Relaxed structures: Fm-3m LiCl(100) on Immm Rb2PtS2(001)

2 cells of LiCl(100) on 1 of Rb2PtS2(001), with [011] along [100]; the film is strained by +1.3% and +1.0% in the plane and −0.6% along its normal. The learned potential PET-MAD placed the film on the substrate, for up to three pairs of terminations. DFT then relaxed up to 6 Å on each side of the interface, with the rest of the substrate held and the rest of the film rigid, and the same atoms of each slab alone.

The interface (16 Cl, 16 Li, 5 Pt, 10 Rb and 10 S atoms), relaxed in r2SCAN+rVV10:
57
Lattice="3.6415 0 0 0 7.2623 0 0 0 57.6" pbc="T T F"
Rb 1.82 3.635 7.033
Pt 1.814 0.001 8.695
S 3.637 1.522 8.694
S 3.634 5.741 8.694
Rb 1.814 3.631 10.65
Rb 0.001 7.261 11.729
S 1.821 2.104 13.629
Pt 0 3.631 13.629
S 1.821 5.158 13.629
Rb 0 0 15.506
Rb 1.821 3.631 16.647
Pt 1.821 0 18.525
S 0 1.527 18.525
S 0 5.736 18.525
Rb 1.821 3.631 20.402
Rb 0 0 21.543
S 1.821 2.104 23.421
Pt 0 3.631 23.421
S 1.821 5.158 23.421
Rb 3.641 7.26 25.315
Rb 1.821 3.63 26.407
S 0 1.509 28.312
S 0 5.747 28.318
Pt 1.821 7.259 28.391
Rb 1.82 3.624 29.943
Li 1.78 7.26 31.475
Cl 3.615 1.859 32.287
Cl 3.615 5.373 32.292
Li 1.778 3.624 32.856
Li 3.612 1.68 34.98
Li 3.612 5.551 34.982
Cl 1.792 7.246 34.989
Cl 1.793 3.614 35.081
Cl 3.612 1.8 37.54
Li 1.791 3.615 37.54
Cl 3.612 5.431 37.54
Li 1.791 7.246 37.54
Li 3.612 1.8 40.067
Cl 1.791 3.615 40.067
Li 3.612 5.431 40.067
Cl 1.791 7.246 40.067
Cl 3.612 1.8 42.594
Li 1.791 3.615 42.594
Cl 3.612 5.431 42.594
Li 1.791 7.246 42.594
Li 3.612 1.8 45.121
Cl 1.791 3.615 45.121
Li 3.612 5.431 45.121
Cl 1.791 7.246 45.121
Cl 3.611 1.797 47.62
Cl 3.611 5.428 47.62
Li 1.801 3.622 47.685
Li 1.801 7.253 47.685
Li 3.615 1.803 50.035
Li 3.615 5.434 50.035
Cl 1.794 3.613 50.209
Cl 1.794 7.244 50.209

The strained slab of Fm-3m LiCl(100) alone (16 Cl and 16 Li atoms), relaxed in r2SCAN+rVV10:
32
Lattice="3.6415 0 0 0 7.2623 0 0 0 32" pbc="T T F"
Cl 3.589 1.789 7.123
Cl 3.589 5.421 7.123
Li 1.767 3.608 7.296
Li 1.767 7.24 7.296
Li 3.587 1.793 9.647
Li 3.587 5.424 9.647
Cl 1.768 3.607 9.711
Cl 1.768 7.238 9.711
Cl 3.588 1.793 12.209
Li 1.767 3.609 12.209
Cl 3.588 5.424 12.209
Li 1.767 7.24 12.209
Li 3.588 1.793 14.736
Cl 1.767 3.609 14.736
Li 3.588 5.424 14.736
Cl 1.767 7.24 14.736
Cl 3.588 1.793 17.263
Li 1.767 3.609 17.263
Cl 3.588 5.424 17.263
Li 1.767 7.24 17.263
Li 3.588 1.793 19.79
Cl 1.767 3.609 19.79
Li 3.588 5.424 19.79
Cl 1.767 7.24 19.79
Cl 3.588 1.79 22.288
Cl 3.588 5.422 22.288
Li 1.777 3.616 22.354
Li 1.777 7.247 22.354
Li 3.591 1.797 24.703
Li 3.591 5.428 24.703
Cl 1.77 3.606 24.877
Cl 1.77 7.237 24.877
